Relaxed structures from a DFT study of In on Se's site in free-standing monolayer 2H-MoSe2

They can include metastable forms and reference structures, such as a clean host or a free molecule. Learned potentials proposed many of the starting structures, and made any amorphous part.

A slab (InMo36Se71, charge +1), relaxed in HSE06:
108
Lattice="19.6876 0 0 -9.8438 17.05 0 0 0 19" pbc="T T F"
Se 0.001 1.894 7.098
Se 3.275 1.92 7.2
Se 16.415 1.92 7.2
Se -1.659 4.717 7.2
Se 1.658 4.715 7.2
Se 0.001 7.574 7.243
Se -8.229 16.097 7.2
Se -4.924 16.104 7.243
Se 4.925 16.104 7.243
Se 8.23 16.097 7.2
Se 6.561 1.905 7.261
Se 9.845 1.901 7.273
Se 13.128 1.905 7.262
Se 4.929 4.74 7.26
Se 8.206 4.74 7.277
Se 11.483 4.74 7.278
Se 14.76 4.739 7.261
Se -3.289 7.57 7.261
Se 3.29 7.57 7.261
Se 6.568 7.577 7.277
Se 9.844 7.577 7.283
Se 13.121 7.577 7.278
Se -4.928 10.415 7.273
Se -1.644 10.416 7.261
Se 1.645 10.416 7.261
Se 4.929 10.415 7.273
Se 8.206 10.415 7.277
Se 11.483 10.415 7.278
Se -6.573 13.257 7.261
Se -3.285 13.259 7.261
Se 0 13.261 7.262
Se 3.286 13.259 7.261
Se 6.574 13.258 7.261
Se 9.844 13.253 7.26
Se -1.641 16.107 7.261
Se 1.642 16.107 7.261
Mo 0 0.088 8.796
Mo -1.564 2.798 8.796
Mo 1.566 2.797 8.796
Mo 3.241 0.023 8.855
Mo 6.55 0.008 8.904
Mo 9.844 0.003 8.915
Mo 13.139 0.007 8.904
Mo 16.448 0.024 8.855
Mo 4.897 2.845 8.9
Mo 8.197 2.843 8.923
Mo 11.492 2.843 8.924
Mo 14.792 2.844 8.9
Mo 0 5.635 8.855
Mo 3.271 5.658 8.9
Mo 6.559 5.681 8.926
Mo 9.844 5.683 8.933
Mo 13.129 5.681 8.926
Mo 16.417 5.659 8.9
Mo -1.641 8.509 8.904
Mo 1.641 8.509 8.904
Mo 4.92 8.517 8.923
Mo 8.204 8.525 8.933
Mo 11.485 8.525 8.933
Mo 14.768 8.517 8.924
Mo -6.567 11.372 8.923
Mo -3.283 11.365 8.915
Mo 0.001 11.361 8.91
Mo 3.284 11.365 8.915
Mo 6.568 11.372 8.923
Mo 9.844 11.371 8.926
Mo -4.935 14.215 8.904
Mo -1.645 14.211 8.91
Mo 1.646 14.211 8.91
Mo 4.936 14.215 8.904
Mo 8.219 14.229 8.9
Mo 11.469 14.229 8.9
Se 3.18 1.892 10.503
Se 16.509 1.891 10.504
Se -1.587 4.649 10.504
Se 1.587 4.648 10.503
Se 0.001 7.53 10.531
Se -4.962 16.126 10.531
Se 4.963 16.126 10.531
Se -8.252 16.192 10.504
Se 8.253 16.192 10.503
Se 6.535 1.894 10.559
Se 9.844 1.893 10.571
Se 13.154 1.894 10.56
Se 4.906 4.726 10.563
Se 8.199 4.732 10.58
Se 11.49 4.732 10.58
Se 14.783 4.726 10.563
Se -3.267 7.553 10.56
Se 3.268 7.553 10.559
Se 6.557 7.575 10.58
Se 9.844 7.578 10.585
Se 13.131 7.575 10.58
Se -4.92 10.42 10.571
Se -1.638 10.407 10.559
Se 1.64 10.407 10.558
Se 4.921 10.42 10.57
Se 8.203 10.426 10.58
Se 11.485 10.426 10.58
Se -6.576 13.285 10.559
Se -3.291 13.268 10.558
Se 0.001 13.261 10.558
Se 3.292 13.268 10.558
Se 6.577 13.285 10.559
Se 9.844 13.28 10.563
Se -1.652 16.107 10.558
Se 1.653 16.107 10.559
In 0.009 1.893 11.902

A slab (InMo36Se71, charge +1, net moment 2 μB), relaxed in HSE06:
108
Lattice="19.6876 0 0 -9.8438 17.05 0 0 0 19" pbc="T T F"
Se -0.011 1.889 7.487
Se 3.264 1.918 7.531
Se 16.398 1.9 7.515
Se 1.652 4.708 7.532
Se 14.758 4.739 7.549
Se -1.657 4.755 7.491
Se -3.288 7.585 7.541
Se 0.005 7.575 7.547
Se -4.923 10.419 7.548
Se -1.637 10.421 7.546
Se -6.56 13.252 7.541
Se -3.278 13.262 7.545
Se 9.843 13.254 7.55
Se -8.196 16.079 7.492
Se -4.921 16.108 7.546
Se 8.206 16.094 7.518
Se 6.554 1.904 7.561
Se 9.84 1.9 7.564
Se 13.125 1.902 7.556
Se 4.918 4.734 7.567
Se 8.198 4.737 7.566
Se 11.478 4.737 7.559
Se 3.286 7.565 7.561
Se 6.561 7.573 7.566
Se 9.838 7.575 7.562
Se 13.119 7.578 7.552
Se 1.648 10.418 7.554
Se 4.926 10.414 7.565
Se 8.201 10.414 7.56
Se 11.482 10.414 7.552
Se 0.006 13.264 7.554
Se 3.289 13.262 7.558
Se 6.571 13.258 7.558
Se -1.638 16.109 7.554
Se 1.645 16.108 7.558
Se 4.931 16.108 7.558
Mo 0.048 0 9.12
Mo -1.622 2.881 9.118
Mo 3.249 0.012 9.175
Mo 6.558 0.006 9.202
Mo 9.845 0.003 9.209
Mo 13.134 0.008 9.206
Mo 16.437 0.018 9.189
Mo 1.581 2.804 9.156
Mo 4.9 2.84 9.213
Mo 8.195 2.844 9.216
Mo 11.487 2.845 9.212
Mo 14.779 2.848 9.196
Mo -0.006 5.649 9.176
Mo -3.276 5.685 9.187
Mo 3.269 5.664 9.213
Mo 6.557 5.68 9.22
Mo 9.841 5.683 9.215
Mo 13.123 5.687 9.205
Mo -4.923 8.524 9.199
Mo -1.644 8.521 9.192
Mo 1.643 8.517 9.203
Mo 4.92 8.516 9.216
Mo 8.201 8.523 9.215
Mo 11.483 8.524 9.207
Mo -6.564 11.366 9.199
Mo -3.28 11.367 9.197
Mo 0.002 11.364 9.2
Mo 3.285 11.366 9.209
Mo 6.567 11.367 9.213
Mo 9.846 11.363 9.206
Mo -8.199 14.213 9.188
Mo -4.926 14.207 9.192
Mo -1.641 14.211 9.2
Mo 1.647 14.212 9.206
Mo 4.934 14.212 9.207
Mo 8.216 14.217 9.198
Se 3.222 1.878 10.837
Se 16.461 1.907 10.831
Se -1.627 4.726 10.837
Se 1.597 4.69 10.836
Se 14.771 4.743 10.845
Se -3.279 7.575 10.845
Se -0.003 7.556 10.833
Se -4.92 10.42 10.849
Se -1.64 10.415 10.847
Se -6.563 13.264 10.845
Se -3.285 13.263 10.846
Se 9.853 13.262 10.847
Se -8.203 16.121 10.838
Se -4.942 16.111 10.832
Se 4.944 16.116 10.845
Se 8.243 16.147 10.831
Se 6.549 1.891 10.861
Se 9.844 1.895 10.862
Se 13.14 1.901 10.856
Se 4.914 4.731 10.868
Se 8.202 4.735 10.869
Se 11.487 4.739 10.863
Se 3.271 7.567 10.861
Se 6.561 7.576 10.869
Se 9.845 7.578 10.864
Se 13.127 7.58 10.856
Se 1.639 10.415 10.854
Se 4.923 10.419 10.862
Se 8.207 10.42 10.863
Se 11.488 10.42 10.856
Se 0 13.261 10.851
Se 3.288 13.265 10.858
Se 6.576 13.271 10.857
Se -1.645 16.103 10.854
Se 1.648 16.107 10.857
In -0.139 1.818 11.513

A slab (InMo36Se71, net moment 1 μB), relaxed in HSE06:
108
Lattice="19.6876 0 0 -9.8438 17.05 0 0 0 19" pbc="T T F"
Se 0.016 1.886 7.235
Se 3.288 1.901 7.315
Se 16.422 1.912 7.326
Se -1.648 4.715 7.326
Se 1.658 4.759 7.291
Se -8.204 16.093 7.314
Se 8.192 16.077 7.29
Se 6.564 1.901 7.373
Se 9.847 1.9 7.387
Se 13.132 1.903 7.377
Se 4.93 4.74 7.365
Se 8.209 4.737 7.388
Se 11.489 4.737 7.392
Se 14.768 4.735 7.379
Se -3.285 7.568 7.377
Se -0.004 7.586 7.353
Se 3.289 7.584 7.362
Se 6.568 7.578 7.38
Se 9.849 7.575 7.392
Se 13.127 7.573 7.392
Se -4.925 10.414 7.387
Se -1.647 10.421 7.373
Se 1.639 10.424 7.367
Se 4.924 10.418 7.373
Se 8.206 10.414 7.38
Se 11.487 10.413 7.387
Se -6.566 13.256 7.372
Se -3.286 13.261 7.377
Se -0.005 13.264 7.374
Se 3.277 13.26 7.366
Se 6.56 13.251 7.361
Se 9.844 13.251 7.363
Se -4.924 16.104 7.363
Se -1.643 16.107 7.378
Se 1.636 16.108 7.373
Se 4.913 16.102 7.352
Mo 19.637 0.031 8.894
Mo -1.552 2.791 8.927
Mo 1.588 2.87 8.895
Mo 3.256 0.015 8.982
Mo 6.552 0.005 9.021
Mo 9.843 0.002 9.03
Mo 13.131 0.003 9.016
Mo 16.43 0.007 8.97
Mo 4.904 2.847 9.004
Mo 8.199 2.842 9.035
Mo 11.494 2.841 9.037
Mo 14.795 2.84 9.016
Mo -3.265 5.659 9.016
Mo 0.005 5.66 8.971
Mo 3.272 5.678 8.998
Mo 6.56 5.684 9.029
Mo 9.847 5.681 9.043
Mo 13.135 5.678 9.041
Mo -4.916 8.517 9.037
Mo -1.64 8.519 9.016
Mo 1.641 8.521 9.008
Mo 4.921 8.524 9.024
Mo 8.204 8.525 9.036
Mo 11.488 8.523 9.042
Mo -6.565 11.37 9.034
Mo -3.283 11.367 9.029
Mo -0.002 11.366 9.02
Mo 3.28 11.367 9.019
Mo 6.563 11.368 9.023
Mo 9.842 11.368 9.028
Mo -4.932 14.215 9.02
Mo -1.646 14.211 9.026
Mo 1.641 14.211 9.02
Mo 4.925 14.21 9.008
Mo 8.203 14.219 8.997
Mo 11.471 14.22 9.002
Se 3.185 1.913 10.608
Se 16.506 1.878 10.622
Se -1.577 4.658 10.623
Se 1.602 4.692 10.628
Se 0.003 7.549 10.643
Se 4.949 16.115 10.642
Se -8.267 16.176 10.607
Se 8.222 16.158 10.627
Se 6.534 1.898 10.67
Se 9.845 1.893 10.683
Se 13.155 1.89 10.672
Se 4.902 4.732 10.66
Se 8.196 4.735 10.686
Se 11.492 4.731 10.691
Se 14.79 4.722 10.677
Se -3.263 7.555 10.672
Se 3.271 7.563 10.66
Se 6.556 7.577 10.681
Se 9.843 7.578 10.691
Se 13.133 7.574 10.691
Se -4.92 10.42 10.682
Se -1.638 10.412 10.671
Se 1.64 10.412 10.665
Se 4.919 10.422 10.672
Se 8.2 10.426 10.68
Se 11.482 10.427 10.685
Se -6.58 13.284 10.669
Se -3.291 13.268 10.674
Se 0 13.261 10.671
Se 3.287 13.266 10.665
Se 6.57 13.277 10.659
Se 9.838 13.28 10.659
Se -4.956 16.122 10.654
Se -1.651 16.107 10.675
Se 1.649 16.104 10.671
In 0.045 1.872 11.765

A slab (InMo36Se71, net moment 3 μB), relaxed in HSE06:
108
Lattice="19.6876 0 0 -9.8438 17.05 0 0 0 19" pbc="T T F"
Se 0.001 1.894 7.573
Se 3.3 1.892 7.561
Se 6.567 1.896 7.599
Se 9.843 1.895 7.603
Se 13.12 1.896 7.596
Se 16.388 1.892 7.558
Se 4.924 4.737 7.601
Se 8.204 4.736 7.604
Se 11.483 4.737 7.602
Se 14.764 4.738 7.598
Se -1.647 4.754 7.558
Se 1.648 4.753 7.56
Se -3.285 7.582 7.596
Se 0 7.58 7.597
Se 3.285 7.581 7.597
Se 6.564 7.578 7.604
Se 9.844 7.578 7.606
Se 13.124 7.579 7.602
Se -4.923 10.419 7.603
Se -1.641 10.421 7.599
Se 1.642 10.421 7.599
Se 4.923 10.419 7.603
Se 8.203 10.418 7.603
Se 11.485 10.419 7.603
Se -6.561 13.257 7.598
Se -3.28 13.26 7.6
Se 0 13.261 7.601
Se 3.281 13.26 7.598
Se 6.562 13.256 7.597
Se 9.845 13.259 7.6
Se -8.191 16.088 7.561
Se -4.921 16.102 7.6
Se -1.64 16.103 7.6
Se 1.639 16.103 7.598
Se 4.921 16.102 7.596
Se 8.193 16.088 7.559
Mo 3.269 0.008 9.235
Mo 6.564 0.002 9.249
Mo 13.124 0.002 9.246
Mo 16.419 0.007 9.232
Mo 4.918 2.838 9.242
Mo 14.77 2.838 9.238
Mo 1.656 2.851 9.18
Mo 18.032 2.851 9.178
Mo -3.276 5.682 9.238
Mo 0 5.669 9.233
Mo 3.276 5.682 9.241
Mo -1.643 8.525 9.246
Mo 1.643 8.525 9.247
Mo 0 11.366 9.25
Mo -8.201 14.213 9.241
Mo -4.923 14.207 9.248
Mo 1.642 14.209 9.249
Mo 4.923 14.207 9.246
Mo 8.202 14.214 9.24
Mo 9.844 17.032 9.179
Mo 9.844 -0.001 9.251
Mo 8.202 2.842 9.254
Mo 11.486 2.842 9.252
Mo 6.563 5.684 9.253
Mo 9.844 5.683 9.255
Mo 13.125 5.684 9.25
Mo -4.921 8.524 9.252
Mo 4.922 8.524 9.253
Mo 8.203 8.525 9.255
Mo 11.485 8.525 9.254
Mo -6.563 11.367 9.253
Mo -3.28 11.367 9.251
Mo 3.281 11.367 9.251
Mo 6.564 11.368 9.252
Mo 9.844 11.366 9.252
Mo -1.641 14.209 9.251
Se 3.253 1.893 10.887
Se 6.556 1.895 10.899
Se 9.845 1.894 10.902
Se 13.133 1.894 10.896
Se 16.434 1.893 10.883
Se -1.625 4.713 10.883
Se 1.624 4.714 10.885
Se 4.916 4.734 10.893
Se 8.202 4.736 10.904
Se 11.487 4.735 10.903
Se 14.772 4.733 10.89
Se -3.277 7.571 10.896
Se 0 7.568 10.886
Se 3.277 7.572 10.898
Se 6.561 7.577 10.904
Se 9.844 7.578 10.904
Se 13.127 7.576 10.903
Se -4.921 10.419 10.901
Se -1.64 10.417 10.899
Se 1.64 10.417 10.899
Se 4.921 10.42 10.901
Se 8.203 10.421 10.904
Se 11.485 10.421 10.904
Se -6.566 13.267 10.899
Se -3.282 13.262 10.901
Se 0.001 13.261 10.899
Se 3.284 13.263 10.899
Se 6.566 13.268 10.897
Se 9.844 13.267 10.892
Se -8.215 16.128 10.886
Se -4.931 16.108 10.889
Se -1.642 16.103 10.901
Se 1.644 16.103 10.899
Se 4.931 16.108 10.885
Se 8.215 16.129 10.884
In -0.001 1.895 11.442

A slab (InMo36Se71, net moment 1 μB), relaxed in HSE06:
108
Lattice="19.6876 0 0 -9.8438 17.05 0 0 0 19" pbc="T T F"
Se -0.016 1.885 7.234
Se 3.266 1.911 7.322
Se 16.4 1.901 7.31
Se 1.647 4.714 7.322
Se -1.656 4.757 7.288
Se 0.004 7.585 7.348
Se -8.193 16.079 7.288
Se -4.914 16.102 7.348
Se 8.206 16.094 7.31
Se 6.555 1.903 7.37
Se 9.841 1.9 7.378
Se 13.124 1.901 7.365
Se 4.919 4.734 7.372
Se 8.199 4.737 7.382
Se 11.48 4.737 7.378
Se 14.759 4.74 7.358
Se -3.288 7.584 7.357
Se 3.285 7.567 7.37
Se 6.561 7.574 7.382
Se 9.84 7.576 7.382
Se 13.121 7.579 7.372
Se -4.923 10.419 7.368
Se -1.639 10.423 7.361
Se 1.647 10.421 7.366
Se 4.925 10.414 7.378
Se 8.202 10.415 7.378
Se 11.483 10.415 7.372
Se -6.56 13.253 7.357
Se -3.277 13.261 7.361
Se 0.005 13.264 7.367
Se 3.286 13.261 7.369
Se 6.568 13.257 7.365
Se 9.845 13.253 7.358
Se -1.636 16.107 7.366
Se 1.643 16.107 7.369
Se 4.925 16.104 7.356
Mo 0.05 0.031 8.892
Mo 1.554 2.792 8.924
Mo -1.589 2.87 8.891
Mo 3.259 0.008 8.968
Mo 6.557 0.003 9.01
Mo 9.845 0.002 9.021
Mo 13.135 0.005 9.012
Mo 16.431 0.014 8.977
Mo 4.894 2.84 9.011
Mo 8.194 2.841 9.028
Mo 11.489 2.842 9.025
Mo 14.783 2.847 8.997
Mo -3.271 5.678 8.993
Mo -0.005 5.66 8.968
Mo 3.266 5.66 9.011
Mo 6.554 5.678 9.031
Mo 9.841 5.682 9.032
Mo 13.128 5.685 9.021
Mo -4.92 8.524 9.017
Mo -1.64 8.521 9.004
Mo 1.64 8.519 9.01
Mo 4.917 8.517 9.028
Mo 8.201 8.523 9.032
Mo 11.485 8.525 9.027
Mo -6.563 11.369 9.017
Mo -3.28 11.367 9.014
Mo 0.002 11.366 9.014
Mo 3.283 11.367 9.021
Mo 6.565 11.37 9.025
Mo 9.846 11.368 9.021
Mo -8.203 14.22 8.994
Mo -4.925 14.21 9.004
Mo -1.64 14.211 9.014
Mo 1.646 14.211 9.018
Mo 4.931 14.214 9.012
Mo 8.217 14.22 8.997
Se 3.184 1.879 10.62
Se 16.501 1.912 10.604
Se -1.601 4.692 10.625
Se 1.579 4.659 10.62
Se -0.002 7.55 10.638
Se -4.947 16.115 10.638
Se 4.954 16.121 10.647
Se -8.222 16.159 10.625
Se 8.266 16.176 10.604
Se 6.535 1.891 10.665
Se 9.844 1.893 10.674
Se 13.152 1.898 10.661
Se 4.901 4.724 10.671
Se 8.197 4.732 10.681
Se 11.491 4.735 10.676
Se 14.784 4.732 10.654
Se -3.271 7.564 10.655
Se 3.265 7.556 10.665
Se 6.556 7.574 10.681
Se 9.845 7.578 10.681
Se 13.132 7.577 10.673
Se -4.919 10.421 10.666
Se -1.639 10.413 10.66
Se 1.639 10.413 10.664
Se 4.921 10.42 10.674
Se 8.205 10.426 10.676
Se 11.487 10.425 10.673
Se -6.57 13.277 10.655
Se -3.286 13.266 10.66
Se 0.001 13.262 10.664
Se 3.291 13.268 10.666
Se 6.579 13.282 10.662
Se 9.849 13.279 10.654
Se -1.647 16.105 10.664
Se 1.651 16.107 10.666
In -0.037 1.874 11.766

A slab (InMo36Se71, charge -1, net moment 2 μB), relaxed in r2SCAN+rVV10:
108
Lattice="19.822 0 0 -9.911 17.1663 0 0 0 19" pbc="T T F"
Se 0.001 1.907 7.351
Se 3.317 1.903 7.403
Se 16.507 1.903 7.401
Se -1.654 4.781 7.4
Se 1.655 4.78 7.402
Se 14.868 4.767 7.449
Se 0.001 7.637 7.442
Se -8.249 16.204 7.405
Se -4.948 16.208 7.445
Se 4.95 16.208 7.444
Se 8.252 16.204 7.403
Se 6.609 1.907 7.454
Se 9.911 1.907 7.462
Se 13.213 1.906 7.452
Se 4.954 4.767 7.452
Se 8.258 4.766 7.463
Se 11.563 4.767 7.462
Se -3.305 7.632 7.451
Se 3.305 7.63 7.452
Se 6.606 7.629 7.463
Se 9.911 7.629 7.465
Se 13.216 7.629 7.461
Se -4.955 10.491 7.462
Se -1.652 10.494 7.455
Se 1.653 10.493 7.455
Se 4.956 10.49 7.462
Se 8.259 10.491 7.463
Se 11.564 10.492 7.463
Se -6.606 13.35 7.454
Se -3.301 13.35 7.457
Se 3.302 13.35 7.456
Se 0 13.351 7.458
Se 6.608 13.35 7.453
Se 9.912 13.353 7.452
Se -1.649 16.211 7.457
Se 1.649 16.211 7.456
Mo 0.001 0.032 9.006
Mo -1.624 2.846 9.004
Mo 1.626 2.844 9.006
Mo 3.296 0.006 9.08
Mo 16.529 0.005 9.077
Mo 4.942 2.856 9.096
Mo 8.256 2.858 9.118
Mo 11.567 2.858 9.116
Mo 14.88 2.855 9.093
Mo -3.293 5.713 9.092
Mo -0.001 5.711 9.076
Mo 3.293 5.713 9.095
Mo 6.603 5.719 9.116
Mo 9.911 5.72 9.12
Mo 13.22 5.719 9.113
Mo -4.951 8.581 9.115
Mo -1.65 8.583 9.105
Mo 1.65 8.583 9.106
Mo 4.951 8.581 9.117
Mo 8.258 8.584 9.12
Mo 11.565 8.583 9.12
Mo -6.606 11.448 9.118
Mo -3.301 11.444 9.115
Mo 0.001 11.444 9.113
Mo 3.303 11.445 9.115
Mo 6.607 11.448 9.117
Mo 9.911 11.449 9.116
Mo -8.261 14.319 9.097
Mo -4.954 14.306 9.109
Mo -1.651 14.305 9.115
Mo 1.653 14.305 9.114
Mo 4.956 14.307 9.107
Mo 8.263 14.32 9.096
Mo -3.304 17.164 9.109
Mo 0.001 17.164 9.116
Mo 3.306 17.164 9.107
Se 3.229 1.906 10.729
Se 16.593 1.906 10.726
Se -1.614 4.705 10.725
Se 1.612 4.704 10.726
Se 0 7.608 10.75
Se -8.294 16.278 10.728
Se 8.296 16.279 10.728
Se 6.587 1.905 10.765
Se 9.912 1.905 10.772
Se 13.236 1.905 10.762
Se 4.936 4.758 10.758
Se 8.254 4.765 10.774
Se 11.569 4.764 10.773
Se 14.886 4.757 10.755
Se -3.291 7.612 10.761
Se 3.291 7.612 10.763
Se 6.601 7.626 10.774
Se 9.911 7.629 10.776
Se 13.221 7.625 10.772
Se -4.953 10.49 10.772
Se -1.65 10.484 10.769
Se 1.651 10.485 10.769
Se 4.954 10.491 10.773
Se 8.259 10.497 10.774
Se 11.564 10.496 10.774
Se -6.615 13.37 10.765
Se -3.306 13.354 10.77
Se 0.001 13.351 10.771
Se 3.308 13.355 10.769
Se 6.616 13.37 10.764
Se 9.912 13.373 10.759
Se -4.972 16.223 10.753
Se -1.656 16.213 10.77
Se 1.658 16.213 10.769
Se 4.975 16.223 10.751
In 0 1.909 11.649

A slab (InMo36Se71, charge -1), relaxed in r2SCAN+rVV10:
108
Lattice="19.822 0 0 -9.911 17.1663 0 0 0 19" pbc="T T F"
Se 0.024 1.924 7.327
Se 3.346 1.91 7.391
Se 16.496 1.905 7.396
Se -1.64 4.715 7.448
Se 1.675 4.797 7.395
Se 4.979 4.781 7.439
Se -4.957 16.21 7.448
Se 4.925 16.195 7.431
Se 8.25 16.2 7.401
Se 6.625 1.91 7.452
Se 9.916 1.908 7.468
Se 13.209 1.907 7.459
Se 8.276 4.774 7.471
Se 11.574 4.772 7.48
Se 14.876 4.763 7.471
Se -3.3 7.61 7.479
Se -0.002 7.624 7.451
Se 3.314 7.641 7.453
Se 6.621 7.641 7.472
Se 9.924 7.638 7.488
Se 13.223 7.629 7.493
Se -4.961 10.488 7.492
Se -1.66 10.482 7.477
Se 1.646 10.487 7.464
Se 4.959 10.494 7.469
Se 8.268 10.5 7.482
Se 11.566 10.5 7.494
Se -3.314 13.346 7.476
Se -0.012 13.343 7.467
Se 3.291 13.34 7.457
Se 6.607 13.349 7.461
Se -6.623 13.366 7.479
Se 9.912 13.366 7.473
Se -1.656 16.207 7.463
Se 1.637 16.205 7.457
Se -8.3 16.253 7.452
Mo 19.685 0.12 9.035
Mo 18.192 2.685 9.029
Mo 1.668 2.859 8.979
Mo 3.309 0.041 9.081
Mo 6.602 0.001 9.111
Mo 14.882 2.842 9.108
Mo 4.961 2.87 9.086
Mo 8.264 2.861 9.122
Mo 11.568 2.856 9.127
Mo -3.284 5.687 9.117
Mo 0.035 5.7 9.083
Mo 3.315 5.72 9.086
Mo 6.617 5.727 9.118
Mo 9.921 5.724 9.137
Mo 13.228 5.712 9.139
Mo -4.943 8.574 9.146
Mo -1.644 8.567 9.126
Mo 1.651 8.575 9.112
Mo 4.958 8.586 9.123
Mo 8.266 8.592 9.138
Mo 11.571 8.588 9.149
Mo -3.305 11.442 9.138
Mo -0.004 11.438 9.126
Mo 3.299 11.44 9.121
Mo -6.609 11.46 9.146
Mo 6.607 11.452 9.129
Mo 9.91 11.463 9.141
Mo -8.279 14.342 9.119
Mo -4.964 14.319 9.126
Mo -1.658 14.304 9.125
Mo 1.643 14.299 9.117
Mo 4.944 14.301 9.106
Mo 8.252 14.331 9.11
Mo -0.005 17.163 9.12
Mo 3.294 17.158 9.105
Mo 6.593 17.16 9.066
Se 3.25 1.932 10.726
Se -1.585 4.626 10.701
Se 1.648 4.7 10.722
Se 4.956 16.213 10.747
Se -8.344 16.347 10.701
Se 6.591 1.911 10.764
Se 9.911 1.902 10.78
Se 13.232 1.894 10.769
Se 16.567 1.851 10.76
Se 14.896 4.74 10.78
Se 4.952 4.765 10.754
Se 8.259 4.766 10.782
Se 11.573 4.759 10.792
Se -3.278 7.591 10.786
Se 0.009 7.589 10.763
Se 3.298 7.61 10.765
Se 6.606 7.63 10.783
Se 9.914 7.631 10.798
Se 13.227 7.621 10.8
Se -4.953 10.492 10.799
Se -1.648 10.476 10.786
Se 1.65 10.476 10.776
Se 4.951 10.493 10.781
Se 8.256 10.505 10.793
Se 11.562 10.507 10.801
Se -0.004 13.348 10.779
Se -6.626 13.394 10.786
Se -3.312 13.36 10.785
Se 3.299 13.351 10.772
Se 6.605 13.374 10.771
Se 9.902 13.394 10.782
Se -4.982 16.239 10.762
Se -1.663 16.216 10.775
Se 1.649 16.208 10.771
Se 8.236 16.289 10.761
In 0.11 1.972 11.673

A slab (InMo36Se71, charge -1, net moment 2 μB), relaxed in r2SCAN+rVV10:
108
Lattice="19.822 0 0 -9.911 17.1663 0 0 0 19" pbc="T T F"
Se 3.349 1.896 7.616
Se 16.48 1.893 7.618
Se -1.648 4.768 7.644
Se 1.659 4.791 7.629
Se -8.25 16.221 7.637
Se 4.936 16.201 7.649
Se 8.235 16.205 7.623
Se 0.005 1.916 7.66
Se 6.625 1.904 7.653
Se 9.913 1.904 7.661
Se 13.201 1.902 7.654
Se 4.965 4.773 7.653
Se 8.267 4.771 7.663
Se 11.566 4.77 7.666
Se 14.868 4.768 7.663
Se -3.302 7.626 7.669
Se 0 7.623 7.667
Se 3.308 7.637 7.659
Se 6.612 7.637 7.666
Se 9.916 7.636 7.672
Se 13.218 7.633 7.674
Se -4.956 10.491 7.676
Se -1.653 10.486 7.671
Se 1.649 10.488 7.666
Se 4.956 10.493 7.667
Se 8.262 10.499 7.671
Se 11.565 10.498 7.675
Se -3.303 13.345 7.668
Se -0.004 13.343 7.666
Se 3.295 13.344 7.661
Se 6.602 13.35 7.66
Se -6.609 13.357 7.669
Se 9.912 13.364 7.669
Se -4.946 16.207 7.657
Se -1.648 16.204 7.66
Se 1.643 16.203 7.658
Mo 1.72 2.865 9.247
Mo 3.32 0.02 9.303
Mo 16.497 0.001 9.299
Mo 19.79 -0.001 9.26
Mo 14.858 2.848 9.305
Mo 18.117 2.823 9.262
Mo 4.971 2.856 9.299
Mo 8.265 2.86 9.317
Mo 11.561 2.858 9.319
Mo -3.297 5.713 9.314
Mo 0.011 5.708 9.313
Mo 3.308 5.726 9.303
Mo 6.615 5.725 9.316
Mo 9.915 5.724 9.323
Mo 13.216 5.721 9.323
Mo -4.951 8.581 9.331
Mo -1.65 8.579 9.326
Mo 1.653 8.582 9.32
Mo 4.956 8.585 9.322
Mo 8.262 8.59 9.326
Mo 11.566 8.589 9.331
Mo -3.301 11.443 9.33
Mo -0.001 11.439 9.326
Mo 3.3 11.442 9.323
Mo 6.606 11.449 9.324
Mo -6.607 11.452 9.331
Mo 9.911 11.455 9.327
Mo -8.258 14.326 9.316
Mo -4.951 14.306 9.322
Mo -1.651 14.301 9.323
Mo 1.647 14.3 9.32
Mo 4.945 14.3 9.314
Mo 8.249 14.318 9.311
Mo -3.294 17.164 9.313
Mo -0.001 17.161 9.318
Mo 3.291 17.159 9.311
Se 3.302 1.911 10.965
Se 6.609 1.906 10.969
Se 9.912 1.903 10.975
Se 13.214 1.899 10.97
Se 16.521 1.886 10.971
Se -1.636 4.716 10.958
Se 1.657 4.734 10.957
Se 4.957 4.765 10.958
Se 8.26 4.767 10.975
Se 11.566 4.764 10.978
Se 14.874 4.755 10.967
Se -3.295 7.614 10.982
Se 0.004 7.613 10.972
Se 3.303 7.621 10.974
Se 6.608 7.629 10.977
Se 9.912 7.632 10.982
Se 13.218 7.626 10.984
Se -4.954 10.492 10.986
Se -1.65 10.484 10.985
Se 1.651 10.484 10.981
Se 4.954 10.492 10.979
Se 8.259 10.5 10.982
Se 11.562 10.5 10.986
Se -0.001 13.348 10.98
Se 3.3 13.349 10.977
Se -6.612 13.371 10.98
Se -3.304 13.353 10.982
Se 6.605 13.364 10.974
Se 9.907 13.377 10.971
Se -4.954 16.22 10.967
Se -1.652 16.211 10.976
Se 1.648 16.208 10.975
Se 4.947 16.21 10.963
Se -8.276 16.27 10.955
Se 8.25 16.253 10.962
In 0.034 1.955 11.384
